Relaxed crystal structures

Sb4Te2S (R-3m), relaxed in vdW-DF3-opt2:
{"group": "R-3m", "cell": {"a": 4.233, "c": 40.639}, "sites": [["Sb", "6c", 0, 0, 0.1472], ["Sb", "6c", 0, 0, 0.2934], ["Te", "6c", 0, 0, 0.4162], ["S", "3a", 0, 0, 0]]}

Sb2Te2S (R-3m), relaxed in vdW-DF3-opt2:
{"group": "R-3m", "cell": {"a": 4.173, "c": 29.459}, "sites": [["Sb", "6c", 0, 0, 0.3898], ["Te", "6c", 0, 0, 0.2168], ["S", "3a", 0, 0, 0]]}

Sb3Te2S (P-3m1), relaxed in vdW-DF3-opt2:
{"group": "P-3m1", "cell": {"a": 4.208, "c": 23.443}, "sites": [["Te", "2d", "1/3", "2/3", 0.0626], ["Sb", "2c", 0, 0, 0.1372], ["S", "2d", "2/3", "1/3", 0.2074], ["Sb", "2d", "1/3", "2/3", 0.2769], ["Te", "2c", 0, 0, 0.352], ["Sb", "2d", "2/3", "1/3", 0.4659]]}

Sb2Te3 (P-3m1), relaxed in vdW-DF3-opt2:
{"group": "P-3m1", "cell": {"a": 4.281, "c": 10.474}, "sites": [["Te", "1a", 0, 0, 0], ["Sb", "2d", "1/3", "2/3", 0.1903], ["Te", "2d", "2/3", "1/3", 0.3553]]}

Sb2Te3 (R-3m), relaxed in vdW-DF3-opt2:
{"group": "R-3m", "cell": {"a": 4.288, "c": 61.878}, "sites": [["Te", "3a", 0, 0, 0], ["Te", "3b", 0, 0, 0.5], ["Sb", "6c", 0, 0, 0.3656], ["Te", "6c", 0, 0, 0.7268], ["Te", "6c", 0, 0, 0.1065], ["Sb", "6c", 0, 0, 0.8011]]}

Sb2Te2S (R-3m), relaxed in rVV10:
{"group": "R-3m", "cell": {"a": 4.244, "c": 29.973}, "sites": [["Sb", "6c", 0, 0, 0.3902], ["Te", "6c", 0, 0, 0.2171], ["S", "3a", 0, 0, 0]]}

Sb2Te2S (Pnma), relaxed in vdW-DF3-opt2:
{"group": "Pnma", "cell": {"a": 12.704, "b": 4.135, "c": 11.769}, "sites": [["Sb", "4c", 0.5185, 0.25, 0.1826], ["Sb", "4c", 0.6342, 0.75, 0.4773], ["Te", "4c", 0.6286, 0.75, 0.0554], ["Te", "4c", 0.7138, 0.25, 0.3143], ["S", "4c", 0.4623, 0.75, 0.3762]]}

Sb2Te2S (R-3m), relaxed in vdW-DF3-opt2:
{"group": "R-3m", "cell": {"a": 4.16, "c": 59.648}, "sites": [["S", "3a", 0, 0, 0], ["S", "3b", 0, 0, 0.5], ["Sb", "6c", 0, 0, 0.3614], ["Te", "6c", 0, 0, 0.7245], ["Te", "6c", 0, 0, 0.1088], ["Sb", "6c", 0, 0, 0.8052]]}
